Relaxed point defects in CaCu2O2 (I41/amd)

Each is one defect in a periodic cell, named by the atoms that it adds and removes. Nearby atoms may have rearranged, and its site needn't be the most stable one. Unless it was free, the lattice is the bulk crystal's, which may come from another functional.

One O vacancy (Ca10Cu20O19, charge +2), loosely relaxed in r2SCAN:
49
Lattice="0 0 9.4837 -7.871 -2.6237 4.7419 2.6237 -7.871 4.7419" pbc="T T T"
Ca 0.015 -1.272 1.182
O 0.024 -1.244 3.487
Ca -2.552 -1.318 3.559
Cu -0.038 -5.22 4.731
Cu -5.215 -2.65 4.731
Cu 0.01 -2.603 4.72
O -2.57 -6.638 5.81
O -2.658 -1.251 5.816
Ca -2.624 -3.922 5.931
O -5.235 -3.966 6.018
O -0.013 -3.902 6.016
Cu -3.998 -6.739 6.94
Cu -1.251 -1.135 6.977
Cu -1.288 -6.541 7.118
Cu -3.942 -1.327 7.126
Cu 1.369 -6.536 7.284
O -2.642 -9.205 8.183
O -2.635 -3.938 8.188
O -5.244 -6.717 8.311
Ca -5.262 -3.943 8.274
Ca 0.027 -3.922 8.282
O 0.023 -1.162 8.318
O -0.026 -6.518 8.447
Cu -2.653 -7.897 9.471
Cu -2.678 -5.239 9.483
Cu -2.574 -2.624 9.467
O -0.041 -3.972 10.541
O -5.207 -3.89 10.534
O -5.257 -9.18 10.655
Ca -5.263 -6.593 10.663
Ca -0.257 -6.548 10.677
O -2.521 -1.291 10.745
O -2.721 -6.573 10.755
Cu 1.368 -4.101 11.697
Cu -6.613 -3.767 11.687
Cu -3.95 -3.945 11.875
Cu -1.303 -3.92 11.873
Cu -3.984 -9.187 12.001
O 0.025 -6.527 12.922
O -5.288 -6.618 12.966
Ca -2.707 -6.564 13.045
O -2.599 -9.201 13.183
O -2.626 -3.904 13.152
Cu 0.042 -7.851 14.189
Cu -5.257 -5.306 14.25
Cu -5.277 -8.006 14.345
Cu -5.233 -10.45 14.438
Ca -2.359 -9.191 15.412
Ca -5.238 -9.188 17.845

One O vacancy (Ca10Cu20O19, charge +1, atomic moments summing to 0.8 μB), loosely relaxed in r2SCAN:
49
Lattice="0 0 9.4837 -7.871 -2.6237 4.7419 2.6237 -7.871 4.7419" pbc="T T T"
Ca 0.011 -1.268 1.196
O 0.012 -1.203 3.511
Ca -2.553 -1.301 3.56
Cu -0.025 -5.205 4.707
Cu -5.224 -2.664 4.709
Cu 0.007 -2.557 4.753
O -2.582 -6.62 5.804
O -2.648 -1.265 5.813
Ca -2.622 -3.925 5.933
O -5.243 -3.965 6.017
O -0.009 -3.901 6.013
Cu -3.984 -6.711 6.983
Cu -1.256 -1.173 7.01
Cu -1.3 -6.54 7.114
Cu -3.932 -1.321 7.123
Cu 1.353 -6.535 7.207
O -2.635 -9.206 8.171
O -2.636 -3.94 8.184
O -5.249 -6.691 8.344
Ca -5.277 -3.93 8.28
Ca 0.037 -3.94 8.286
O -0.012 -6.507 8.421
O 0.022 -1.192 8.355
Cu -2.654 -7.9 9.466
Cu -2.678 -5.251 9.47
Cu -2.576 -2.621 9.461
O -0.043 -3.957 10.546
O -5.207 -3.927 10.54
O -5.254 -9.181 10.595
Ca -5.264 -6.593 10.672
Ca -0.217 -6.55 10.658
O -2.537 -1.294 10.749
O -2.707 -6.576 10.757
Cu -6.6 -3.804 11.727
Cu -3.961 -9.187 11.919
Cu -3.949 -3.948 11.881
Cu -1.306 -3.918 11.879
O 0.016 -6.53 12.911
O -5.279 -6.657 12.992
Ca -2.706 -6.582 13.043
O -2.612 -9.204 13.156
O -2.626 -3.903 13.159
Cu 0.039 -7.85 14.19
Cu -5.255 -5.335 14.271
Cu -5.254 -8.031 14.401
Cu -5.235 -10.399 14.477
Ca -2.399 -9.187 15.394
Cu -6.512 -6.691 16.468
Ca -5.243 -9.19 17.79

One Ca vacancy (Ca9Cu20O20, charge -2), relaxed in r2SCAN:
49
Lattice="0 0 9.4837 -7.871 -2.6237 4.7419 2.6237 -7.871 4.7419" pbc="T T T"
Ca -0.058 -1.465 1.148
O -0.04 -1.414 3.488
Ca -2.631 -1.316 3.554
Cu -0.011 -5.284 4.821
Cu -0.132 -2.711 4.807
Cu -5.308 -2.539 4.79
O -2.54 -6.464 5.745
O -2.62 -1.317 5.869
Ca -2.778 -3.89 5.958
O -0.476 -4.006 6.068
O -5.331 -3.844 6.107
Cu 1.385 -6.693 7.04
Cu -3.927 -6.516 6.951
Cu -1.226 -6.501 7.056
Cu -1.328 -1.444 7.217
O -2.593 -9.085 8.234
O -5.248 -6.562 8.236
Ca 0.301 -4.062 8.189
O -3.033 -4.032 8.221
Ca -5.136 -8.887 8.401
O 0.091 -6.609 8.363
Ca -5.365 -4.24 8.399
O 0.084 -1.732 8.376
Cu -2.745 -2.618 9.379
Cu -7.813 -2.708 9.527
Cu -2.493 -7.798 9.567
Cu -2.599 -5.222 9.562
O -5.189 -9.658 10.523
O -0.09 -4.007 10.488
O -5.328 -3.457 10.519
Ca 0.163 -6.615 10.703
O -2.626 -1.319 10.721
O -2.138 -6.493 10.816
Cu 1.296 -3.98 11.697
Cu -3.915 -9.19 11.772
Cu -1.406 -3.988 11.794
Cu -6.595 -3.925 11.778
Cu -4.024 -3.814 11.766
Cu -1.306 -9.069 11.941
Ca -2.922 -6.45 12.934
O 0.402 -6.48 12.961
O -2.711 -8.785 13.11
O -5.246 -6.554 13.101
O -2.733 -3.916 13.094
Cu 0.111 -7.888 14.123
Cu -5.2 -7.875 14.386
Cu -5.298 -5.229 14.382
Ca -2.575 -9.026 15.371
O -5.158 -9.269 15.585

One Cu vacancy (Ca10Cu19O20, charge -1), relaxed in r2SCAN:
49
Lattice="0 0 9.4837 -7.871 -2.6237 4.7419 2.6237 -7.871 4.7419" pbc="T T T"
Ca -0.032 -1.301 1.199
O -0.047 -1.378 3.41
Ca -2.45 -1.295 3.564
Cu -0.006 -5.253 4.706
Cu -5.226 -2.61 4.745
Cu -0.026 -2.597 4.761
O -2.641 -6.516 5.822
O -2.593 -1.28 5.841
Ca -2.625 -3.963 5.944
O 0.016 -3.949 6.018
O -5.205 -3.912 6.056
Cu -1.324 -6.622 7.116
Cu 1.293 -6.558 7.067
Cu -3.938 -1.313 7.109
Cu -3.935 -6.489 7.151
Cu -1.315 -1.362 7.167
O -2.712 -9.176 8.192
O -2.374 -3.947 8.186
Ca 0.03 -3.965 8.293
Ca -5.538 -3.869 8.326
O 0.021 -6.696 8.386
O -5.273 -6.391 8.417
O 0.019 -1.382 8.434
Cu -2.669 -7.855 9.484
Cu -2.622 -5.248 9.475
Cu -2.583 -2.64 9.471
O -5.27 -9.104 10.527
O 0.025 -4.102 10.542
Ca 0.283 -6.628 10.634
O -5.272 -3.802 10.573
Ca -5.275 -6.531 10.667
O -2.866 -6.546 10.77
O -2.545 -1.321 10.767
Cu -3.934 -9.134 11.793
Cu -1.308 -4.006 11.813
Cu -3.923 -3.874 11.838
Cu -6.542 -3.936 11.895
O -0.046 -6.583 12.905
O -5.255 -6.547 12.944
Ca -2.627 -6.528 13.015
O -2.658 -9.224 13.12
O -2.608 -3.978 13.136
Cu -5.221 -7.905 14.197
Cu -0.026 -7.887 14.214
Cu -5.242 -5.245 14.258
Ca -2.801 -9.201 15.396
O -5.206 -9.122 15.55
Cu -6.554 -6.56 16.587
Ca -5.22 -9.198 17.761

One interstitial O atom (Ca10Cu20O21, charge -2), loosely relaxed in r2SCAN:
51
Lattice="0 0 9.4837 -7.871 -2.6237 4.7419 2.6237 -7.871 4.7419" pbc="T T T"
Ca 0.06 -1.342 1.234
Ca -2.732 -1.37 3.545
O -0.263 -1.351 3.473
Cu -0.127 -5.294 4.562
Cu -0.126 -2.679 4.735
Cu -5.237 -2.596 4.913
O -2.633 -6.307 5.712
Ca -2.727 -3.918 5.937
O -2.577 -1.443 5.881
O -0.228 -4.053 5.981
O -5.229 -3.953 6.199
Cu -4.01 -6.592 6.92
Cu -1.316 -6.486 7.024
Cu 1.408 -6.779 7.24
Cu -1.308 -1.432 7.229
O -2.627 -9.155 8.311
O -5.205 -6.855 8.327
O -2.579 -4.023 8.264
Ca -0.113 -3.971 8.349
O -0.039 -6.685 8.352
O 0.118 -1.523 8.405
Ca -4.932 -4.448 8.658
Cu -7.698 -2.652 9.449
Cu -2.656 -2.608 9.47
Cu -2.432 -7.86 9.634
Cu -2.402 -5.276 9.718
O -5.514 -3.16 10.381
O -5.215 -9.415 10.597
Ca 0.357 -6.726 10.638
O -0.027 -3.728 10.619
Ca -5.688 -7.008 10.666
O -4.223 -5.51 10.651
O -2.675 -1.232 10.723
O -1.802 -6.662 10.886
Cu -4.054 -3.732 11.586
Cu -6.612 -3.844 11.704
Cu -3.865 -9.127 11.839
Cu -1.292 -9.015 11.914
Cu 1.238 -4.004 11.923
Cu -1.4 -3.891 11.862
Ca -3.098 -6.251 12.677
O 0.531 -6.557 12.886
O -5.59 -6.522 12.985
O -2.657 -8.564 13.088
O -2.804 -3.814 13.082
Cu 0.133 -7.88 14.092
Cu -5.283 -7.887 14.166
Cu -5.385 -5.297 14.394
Ca -2.545 -8.86 15.325
O -5.052 -9.143 15.478
Ca -5.019 -9.244 17.759

One interstitial O atom (Ca10Cu20O21, charge -1, atomic moments summing to 1 μB), loosely relaxed in r2SCAN:
51
Lattice="0 0 9.4837 -7.871 -2.6237 4.7419 2.6237 -7.871 4.7419" pbc="T T T"
Ca 0.052 -1.338 1.24
Cu 1.241 -3.989 2.448
O -0.252 -1.35 3.478
Ca -2.688 -1.344 3.559
Cu -0.064 -5.294 4.607
Cu -0.098 -2.669 4.747
Cu -5.24 -2.664 4.856
O -2.624 -6.316 5.707
Ca -2.687 -3.913 5.934
O -2.587 -1.454 5.875
O -0.157 -4.036 5.993
O -5.22 -3.95 6.207
Cu -3.999 -6.567 6.929
Cu -1.318 -6.478 7.033
Cu 1.377 -6.709 7.238
Cu -1.367 -1.422 7.264
O -2.634 -9.246 8.241
O -5.192 -6.783 8.345
O -2.548 -4.059 8.29
Ca -0.047 -3.939 8.336
O -0.054 -6.613 8.378
O 0.065 -1.519 8.43
Ca -4.945 -4.346 8.587
Cu -7.721 -2.612 9.417
Cu -2.64 -2.631 9.483
Cu -2.435 -7.993 9.589
Cu -2.39 -5.431 9.628
O -5.569 -3.205 10.42
O -5.238 -9.369 10.603
O -4.065 -5.359 10.634
O -0.042 -3.794 10.618
Ca -5.59 -6.919 10.664
Ca 0.348 -6.696 10.66
O -2.722 -1.273 10.744
O -1.856 -6.771 10.825
Cu -6.73 -3.842 11.693
Cu -4.203 -3.728 11.681
Cu -3.884 -9.135 11.848
Cu -1.416 -3.889 11.848
Cu -1.299 -9.047 11.908
Ca -2.989 -6.29 12.739
O 0.48 -6.579 12.906
O -5.497 -6.477 12.958
O -2.653 -8.62 13.093
O -2.828 -3.821 13.052
Cu -5.266 -7.861 14.147
Cu 0.098 -7.897 14.129
Cu -5.348 -5.283 14.393
Ca -2.573 -8.867 15.325
O -5.084 -9.124 15.465
Ca -5.055 -9.215 17.764

One interstitial Ca atom (Ca11Cu20O20, charge +2), relaxed in r2SCAN:
51
Lattice="0 0 9.4837 -7.871 -2.6237 4.7419 2.6237 -7.871 4.7419" pbc="T T T"
Ca -0.069 -1.312 1.171
Cu -0.766 -3.922 3.116
Ca -2.668 -1.333 3.505
O -0.155 -1.343 3.473
Cu 0.07 -5.262 4.901
Cu -5.321 -2.604 4.896
Cu 0.029 -2.529 4.888
O -2.669 -1.112 5.733
Ca -2.61 -3.912 5.927
O -5.483 -3.978 6.11
O 0.22 -3.886 6.116
Cu -1.289 -1.232 6.945
Cu -3.954 -6.637 6.957
Cu -1.215 -6.58 6.963
Cu 1.32 -6.515 7.137
O -2.618 -3.93 8.24
O -2.613 -9.198 8.305
O -5.233 -6.556 8.29
Ca -5.233 -3.98 8.339
Ca -0.02 -3.884 8.348
O -0.021 -1.316 8.288
O -0.035 -6.37 8.383
Cu -2.599 -5.796 8.734
Cu -2.637 -2.061 8.736
Cu 2.583 -7.855 9.461
Cu -2.604 -7.946 9.709
O -5.245 -9.185 10.575
Ca -5.171 -6.544 10.656
Ca -0.007 -6.487 10.68
O -2.577 -6.327 10.677
O -5.022 -3.973 10.657
Ca -2.63 -3.932 10.664
O -0.236 -3.885 10.661
O -2.667 -1.542 10.679
Cu -6.637 -3.941 11.628
Cu -1.41 -9.163 11.696
Cu -3.953 -9.219 11.896
Cu -4.492 -3.973 12.6
O -5.048 -6.517 12.955
Ca -2.572 -6.549 12.995
O -0.017 -6.541 13.049
O -2.58 -9.355 13.126
O -2.626 -3.92 13.095
Cu -5.207 -7.88 14.195
Cu -5.268 -5.345 14.381
Cu -0.02 -7.781 14.468
O -2.579 -6.801 15.227
Ca -2.608 -9.253 15.426
O -5.281 -9.176 15.508
Cu -6.486 -6.543 16.371
Ca -5.252 -9.181 17.783

One interstitial Ca atom (Ca11Cu20O20, charge +3, atomic moments summing to 1 μB), relaxed in r2SCAN:
51
Lattice="0 0 9.4837 -7.871 -2.6237 4.7419 2.6237 -7.871 4.7419" pbc="T T T"
Ca -0.063 -1.309 1.171
Cu -0.747 -3.93 3.13
Ca -2.664 -1.323 3.496
O -0.154 -1.346 3.48
Cu 0.065 -5.262 4.91
Cu -5.32 -2.605 4.904
Cu 0.026 -2.527 4.894
O -2.675 -1.122 5.731
Ca -2.613 -3.914 5.926
O -5.47 -3.98 6.114
O 0.211 -3.883 6.118
Cu -3.951 -6.638 6.949
Cu -1.291 -1.231 6.932
Cu -1.216 -6.576 6.959
Cu 1.318 -6.516 7.132
O -2.611 -9.204 8.314
O -5.225 -6.556 8.281
Ca -5.242 -3.977 8.348
O -2.619 -3.928 8.26
O -0.027 -1.318 8.277
O -0.038 -6.379 8.377
Ca -0.008 -3.889 8.354
Cu -2.604 -5.806 8.725
Cu -2.628 -2.048 8.72
Cu 2.581 -7.857 9.468
Cu -2.607 -7.948 9.707
O -5.246 -9.185 10.579
Ca -5.176 -6.546 10.657
Ca -0.01 -6.491 10.679
O -2.581 -6.324 10.655
O -5.016 -3.966 10.68
Ca -2.628 -3.933 10.664
O -0.238 -3.887 10.683
O -2.661 -1.545 10.652
Cu -6.638 -3.937 11.629
Cu -1.411 -9.167 11.693
Cu -3.952 -9.219 11.892
Cu -4.499 -3.966 12.614
Ca -2.58 -6.559 12.987
O -5.06 -6.515 12.964
O -2.578 -9.348 13.121
O -0.021 -6.533 13.057
O -2.622 -3.926 13.074
Cu -5.21 -7.875 14.208
Cu -5.266 -5.343 14.386
Cu -0.018 -7.779 14.46
O -2.574 -6.792 15.225
Ca -2.607 -9.249 15.426
O -5.281 -9.177 15.508
Cu -6.482 -6.547 16.37
Ca -5.252 -9.181 17.785

One interstitial Ca atom (Ca11Cu20O20, charge +1, atomic moments summing to 0.7 μB), relaxed in r2SCAN:
51
Lattice="0 0 9.4837 -7.871 -2.6237 4.7419 2.6237 -7.871 4.7419" pbc="T T T"
Ca -0.075 -1.318 1.167
Cu -0.744 -3.928 3.128
Ca -2.67 -1.333 3.511
O -0.165 -1.337 3.468
Cu 0.069 -5.271 4.917
Cu -5.323 -2.595 4.908
Cu 0.026 -2.522 4.892
O -2.674 -1.085 5.722
Ca -2.611 -3.905 5.925
O -5.512 -3.981 6.12
O 0.25 -3.88 6.127
Cu -3.961 -6.638 6.946
Cu -1.281 -1.23 6.933
Cu -1.211 -6.573 6.955
Cu 1.324 -6.513 7.136
O -2.618 -3.93 8.24
O -2.619 -9.18 8.312
O -5.247 -6.561 8.285
Ca -5.232 -3.983 8.331
Ca -0.023 -3.881 8.34
O 0 -1.311 8.279
O -0.03 -6.364 8.386
Cu -2.605 -5.808 8.725
Cu -2.633 -2.051 8.723
Cu 2.58 -7.849 9.46
Cu -2.606 -7.937 9.725
O -5.247 -9.184 10.562
O -5.003 -3.979 10.629
O -0.249 -3.883 10.634
Ca -5.167 -6.539 10.653
Ca -0.013 -6.484 10.684
O -2.572 -6.312 10.705
Ca -2.626 -3.934 10.664
O -2.673 -1.562 10.706
Cu -6.622 -3.94 11.613
Cu -1.416 -9.166 11.694
Cu -3.96 -9.218 11.895
Cu -4.499 -3.962 12.612
O -5.044 -6.527 12.952
Ca -2.57 -6.544 13.004
O -2.59 -9.361 13.129
O -0.012 -6.559 13.06
O -2.621 -3.92 13.092
Cu -5.211 -7.885 14.198
Cu -5.266 -5.348 14.383
Cu -0.015 -7.797 14.484
O -2.577 -6.831 15.217
Ca -2.604 -9.26 15.428
O -5.288 -9.177 15.522
Cu -6.489 -6.551 16.352
Ca -5.252 -9.18 17.783

One interstitial Cu atom (Ca10Cu21O20, charge +1), relaxed in r2SCAN:
51
Lattice="0 0 9.4837 -7.871 -2.6237 4.7419 2.6237 -7.871 4.7419" pbc="T T T"
Ca -0.04 -1.368 1.194
O -0.007 -1.317 3.48
Ca -2.625 -1.264 3.591
O -2.522 -3.637 3.76
Cu -0.056 -5.265 4.659
Cu -0.008 -2.62 4.796
Cu -5.313 -2.589 4.947
O -2.647 -1.119 5.832
Ca -2.659 -4.02 5.927
O 0.05 -4.01 6.008
O -5.36 -4.017 6.117
Cu -1.235 -6.598 6.891
Cu -3.982 -6.595 7.035
Cu -1.328 -1.303 7.098
Cu 1.335 -6.612 7.173
O -2.413 -3.834 8.113
O -2.721 -9.233 8.289
O -0.072 -6.554 8.348
Ca -0.006 -3.901 8.288
O -5.243 -6.587 8.386
Ca -5.324 -3.967 8.363
O 0.012 -1.384 8.372
Cu -2.48 -5.627 8.733
Cu -7.867 -2.633 9.521
Cu -2.593 -2.627 9.468
Cu -2.664 -7.904 9.579
O -5.272 -9.243 10.567
Ca -5.421 -6.791 10.643
Ca -0.003 -6.5 10.637
O -0.038 -3.957 10.572
O -2.481 -6.412 10.665
Cu -3.413 -4.722 10.666
O -5.105 -3.771 10.665
O -2.683 -1.336 10.785
Cu -3.928 -9.238 11.836
Cu -1.334 -9.187 11.838
Cu -6.593 -3.983 11.758
Cu 1.278 -3.968 11.869
Cu -1.339 -3.869 11.877
Cu -4.287 -3.785 12.589
O -0.081 -6.615 12.904
O -5.212 -6.546 12.903
Ca -2.631 -6.68 12.957
O -2.632 -9.252 13.151
Cu -5.228 -7.901 14.157
Cu -0.04 -7.886 14.238
Cu -5.26 -5.308 14.283
O -2.675 -6.607 15.208
Ca -2.598 -9.204 15.448
O -5.188 -9.152 15.51
Ca -5.245 -9.283 17.76

O in place of one Ca atom (Ca9Cu20O21, charge -2), loosely relaxed in r2SCAN:
50
Lattice="0 0 9.4837 -7.871 -2.6237 4.7419 2.6237 -7.871 4.7419" pbc="T T T"
Ca -0.097 -1.467 1.111
O -0.063 -1.464 3.436
Ca -2.627 -1.322 3.517
Cu -0.153 -2.798 4.706
Cu -0.039 -5.33 4.774
Cu -5.309 -2.454 4.793
Cu 0.058 -0.249 4.839
O -2.579 -6.439 5.691
O -2.613 -1.321 5.848
Ca -2.783 -3.859 5.924
O -0.517 -4.042 6.006
O -5.321 -3.686 6.172
Cu -3.931 -6.513 6.92
Cu 1.385 -6.683 6.992
Cu -1.239 -6.473 6.991
Cu -1.296 -1.448 7.185
Ca 0.362 -4.05 8.075
O -2.584 -9.057 8.186
O -5.247 -6.581 8.199
O -3.038 -4.034 8.18
O 0.085 -6.59 8.301
Ca -5.132 -8.895 8.386
Ca -5.362 -4.266 8.399
O 0.118 -1.748 8.35
Cu -2.741 -2.612 9.322
Cu -2.468 -7.746 9.487
Cu -2.579 -5.193 9.534
O -0.052 -4.021 10.434
O -5.18 -9.676 10.496
O -5.331 -3.399 10.464
Ca 0.181 -6.623 10.653
O -2.612 -1.315 10.672
O -2.093 -6.477 10.761
Cu -1.393 -4.001 11.734
Cu 1.303 -3.985 11.662
Cu -4.008 -3.804 11.684
Cu -3.939 -9.175 11.774
Cu -6.555 -3.913 11.764
Cu -1.308 -9.043 11.92
O -5.239 -6.394 11.915
Ca -2.97 -6.408 12.829
O 0.413 -6.491 12.907
O -2.736 -3.912 13.035
O -2.723 -8.719 13.082
O -5.244 -6.567 13.433
Cu 0.12 -7.904 14.056
Cu -5.165 -8.19 14.272
Cu -5.315 -5.11 14.54
Ca -2.527 -8.995 15.333
O -5.188 -9.412 15.618

O in place of one Cu atom (Ca10Cu19O21, charge -1), relaxed in r2SCAN:
50
Lattice="0 0 9.4837 -7.871 -2.6237 4.7419 2.6237 -7.871 4.7419" pbc="T T T"
Ca 0.1 -1.537 1.203
O 0.286 -2.144 3.359
Ca -1.81 -0.957 3.665
Cu -5.325 -2.585 4.713
Cu 0.02 -3.006 4.887
Cu -0.081 -5.49 4.969
O -2.583 -1.301 5.769
O -2.624 -6.804 5.9
O -5.183 -3.918 5.987
Ca -2.745 -3.902 5.969
O -0.396 -4.144 6.218
Cu 1.382 -6.41 6.983
Cu -1.285 -1.404 7.063
Cu -1.291 -6.696 7.192
Cu -3.873 -6.519 7.227
Cu -6.551 -6.468 7.271
O -3.057 -9.18 8.191
O -2.701 -3.847 8.255
Ca -5.481 -3.719 8.297
O 0.104 -6.525 8.403
O -5.165 -6.13 8.447
Ca -0.046 -3.991 8.386
O -0.046 -1.453 8.423
Cu -2.597 -5.276 9.413
Cu -2.685 -7.907 9.495
Cu -2.632 -2.704 9.701
O -5.28 -8.496 10.409
O -5.284 -3.687 10.619
Ca 0.051 -6.545 10.737
Ca -5.041 -6.273 10.68
O 0.036 -4.104 10.659
O -2.522 -6.548 10.768
O -2.283 -1.424 10.979
Cu -3.944 -9.069 11.62
Cu -1.332 -9.14 11.749
Cu -1.387 -4.062 11.865
Cu -6.555 -3.958 11.929
Cu -3.968 -3.806 11.953
O -5.149 -10.409 12.324
O -5.298 -6.597 12.927
O -2.637 -9.113 13.051
Ca -2.58 -6.652 13.098
O -0.061 -6.747 13.068
O -2.67 -4.252 13.193
Cu -5.214 -5.193 14.12
Cu -5.356 -7.796 14.327
Cu 0.041 -8.006 14.444
Ca -3.036 -9.178 15.395
O -5.428 -9.093 15.603
Ca -5.409 -9.326 17.812

O in place of one Cu atom (Ca10Cu19O21, charge -3), loosely relaxed in r2SCAN:
50
Lattice="0 0 9.4837 -7.871 -2.6237 4.7419 2.6237 -7.871 4.7419" pbc="T T T"
Ca -0.417 -0.888 1.585
Ca -2.949 -1.541 3.606
Cu 0.19 -2.733 4.453
Cu -5.275 -2.649 4.862
Cu 0.028 -5.267 4.958
O -4.634 -3.897 6.044
Ca -2.367 -3.748 5.976
O -0.026 -3.696 6.025
O -2.509 -1.332 5.968
Cu -1.421 -6.489 6.892
Cu -3.927 -6.682 6.968
Cu -6.45 -6.542 7.073
Cu -3.963 -1.34 7.109
Cu 1.107 -6.35 7.195
Cu -1.375 -1.235 7.458
O -7.028 -4.593 7.688
O -2.787 -9.217 8.275
O 1.313 -8.055 8.289
O -0.42 -5.963 8.31
Ca -5.02 -4.045 8.301
O -2.473 -3.9 8.251
O -5.053 -6.638 8.436
Ca 0.035 -3.774 8.439
O 0 -1.177 8.706
Cu -2.754 -7.917 9.599
Cu -2.495 -5.242 9.584
Cu -2.624 -2.654 9.582
Ca 0.628 -6.887 10.16
O -5.342 -8.939 10.644
O 0.126 -4.463 10.562
Ca -5.339 -6.506 10.721
O -5.363 -3.975 10.688
O -2.968 -6.56 10.819
O -2.901 -1.34 10.818
Cu -1.206 -4.05 11.738
Cu -3.877 -4.019 11.799
Cu -3.969 -9.146 11.871
Cu -6.532 -3.89 12.152
Ca -2.375 -6.437 12.95
O -5.404 -6.466 13.003
O 0.03 -6.527 13.029
O -2.655 -9.482 13.107
O -2.517 -3.965 13.085
Cu -0.142 -7.9 14.25
Cu -5.133 -7.79 14.277
Cu -5.099 -5.202 14.318
O -2.666 -6.956 15.105
Ca -2.813 -9.361 15.37
O -5.067 -9.136 15.56
Ca -5.314 -9.064 17.804

O in place of one Cu atom (Ca10Cu19O21, charge -2, atomic moments summing to 1 μB), loosely relaxed in r2SCAN:
50
Lattice="0 0 9.4837 -7.871 -2.6237 4.7419 2.6237 -7.871 4.7419" pbc="T T T"
Ca -0.36 -0.91 1.533
Ca -2.876 -1.493 3.598
Cu 0.163 -2.809 4.53
Cu 0.021 -5.318 4.92
Cu -5.239 -2.642 4.853
O -2.484 -1.339 5.945
O -4.706 -3.924 6.048
Ca -2.417 -3.787 5.975
O -0.028 -3.823 6.066
Cu -1.444 -6.499 6.932
Cu -3.924 -6.675 6.984
Cu -6.451 -6.51 7.058
Cu -3.937 -1.335 7.101
Cu 1.082 -6.372 7.225
Cu -1.348 -1.253 7.431
O -7.128 -4.692 7.736
O -2.723 -9.214 8.265
O 1.433 -7.961 8.263
O -0.396 -6.026 8.337
Ca -5.078 -4.022 8.304
O -2.492 -3.905 8.255
O -5.083 -6.629 8.422
Ca 0.004 -3.771 8.447
O 0.015 -1.174 8.69
Cu -2.721 -7.913 9.583
Cu -2.539 -5.233 9.584
Cu -2.626 -2.65 9.585
Ca 0.618 -6.848 10.256
O 0.105 -4.424 10.575
O -5.375 -8.945 10.677
Ca -5.314 -6.484 10.711
O -5.368 -3.961 10.668
O -2.959 -6.569 10.807
O -2.839 -1.306 10.807
Cu -1.25 -4.042 11.736
Cu -3.899 -3.987 11.803
Cu -3.949 -9.139 11.851
Cu -6.528 -3.889 12.13
Ca -2.396 -6.443 12.943
O -5.429 -6.492 12.983
O 0.05 -6.537 12.971
O -2.641 -9.456 13.097
O -2.543 -3.943 13.092
Cu -0.115 -7.913 14.191
Cu -5.142 -7.762 14.299
Cu -5.138 -5.203 14.28
O -2.665 -6.906 15.113
Ca -2.799 -9.327 15.369
O -5.067 -9.081 15.597
Ca -5.266 -9.086 17.832

Ca in place of one O atom (Ca11Cu20O19, charge +2), loosely relaxed in r2SCAN:
50
Lattice="0 0 9.4837 -7.871 -2.6237 4.7419 2.6237 -7.871 4.7419" pbc="T T T"
Ca -0.015 -1.174 1.177
O -0.03 -1.212 3.545
Ca -2.57 -1.302 3.609
Cu 0.006 -3.115 3.96
Cu -0.009 -5.276 4.942
Cu -5.218 -2.496 4.883
O -2.657 -6.501 5.825
Ca -2.579 -3.894 5.916
O 0.049 -3.68 5.93
Ca -0.002 -1.354 5.945
O -2.399 -1.335 5.917
O -5.062 -3.861 6.116
Cu 1.195 -6.533 6.991
Cu -3.989 -6.541 7.107
Cu -1.377 -6.548 7.143
Cu -1.859 -1.254 7.85
O -2.803 -9.191 8.194
O -2.404 -3.878 8.205
Ca 0.083 -4.018 8.265
Ca -5.319 -3.865 8.347
O -0.007 -1.096 8.335
O -0.021 -6.635 8.383
O -5.327 -6.392 8.387
Cu -2.698 -7.833 9.438
Cu -2.629 -5.231 9.438
Cu -2.602 -2.691 9.615
O -5.296 -9.12 10.512
O -0.006 -4.176 10.491
Ca -0.116 -6.583 10.679
Ca -5.268 -6.477 10.705
O -5.485 -3.903 10.659
O -2.717 -6.532 10.751
O -2.777 -1.322 10.844
Cu -1.385 -9.176 11.62
Cu -3.876 -3.895 11.636
Cu -3.92 -9.102 11.739
Cu -1.366 -3.962 11.702
Cu -6.016 -3.898 12.615
O -2.605 -9.122 13.03
Ca -2.717 -6.553 13.043
O -0.02 -6.53 13.033
O -2.629 -3.853 13.039
O -5.29 -6.523 13.059
Cu -5.267 -9.84 13.694
Cu -0.075 -7.794 14.382
Cu -5.224 -5.26 14.403
Cu -5.239 -7.801 14.654
Ca -2.591 -9.144 15.376
Cu -6.506 -6.605 16.441
Ca -5.302 -9.128 17.746

Ca in place of one O atom (Ca11Cu20O19, charge +3, atomic moments summing to 0.9 μB), loosely relaxed in r2SCAN:
50
Lattice="0 0 9.4837 -7.871 -2.6237 4.7419 2.6237 -7.871 4.7419" pbc="T T T"
Ca -0.024 -1.177 1.197
Ca -2.57 -1.309 3.622
O -0.013 -1.213 3.575
Cu 0.017 -3.127 3.947
Cu -0.008 -5.274 4.941
Cu -5.211 -2.489 4.907
O -2.646 -6.552 5.834
Ca -2.574 -3.907 5.92
O 0.032 -3.68 5.923
Ca -0.001 -1.372 5.939
O -2.396 -1.299 5.942
O -5.044 -3.876 6.113
Cu 1.187 -6.523 6.981
Cu -3.996 -6.569 7.086
Cu -1.373 -6.563 7.16
Cu -1.88 -1.231 7.852
O -2.823 -9.205 8.199
O -2.459 -3.876 8.215
Ca 0.055 -3.993 8.262
Ca -5.29 -3.865 8.35
O -0.023 -1.126 8.337
O -0.007 -6.632 8.389
O -5.326 -6.432 8.369
Cu -2.697 -7.839 9.435
Cu -2.633 -5.233 9.448
Cu -2.603 -2.684 9.62
O -5.297 -9.113 10.517
O -0.004 -4.178 10.491
Ca -0.152 -6.582 10.675
Ca -5.271 -6.478 10.701
O -5.482 -3.89 10.67
O -2.692 -6.541 10.751
O -2.743 -1.318 10.852
Cu -1.394 -9.179 11.625
Cu -3.878 -3.902 11.649
Cu -3.908 -9.101 11.724
Cu -1.367 -3.967 11.7
Cu -6.03 -3.816 12.607
O -2.615 -9.133 13.035
Ca -2.693 -6.547 13.045
O -0.008 -6.536 13.038
O -2.625 -3.866 13.042
O -5.3 -6.531 13.061
Cu -5.262 -9.83 13.642
Cu -0.07 -7.794 14.387
Cu -5.219 -5.222 14.357
Cu -5.231 -7.741 14.598
Ca -2.561 -9.142 15.381
Cu -6.51 -6.63 16.435
Ca -5.317 -9.125 17.77
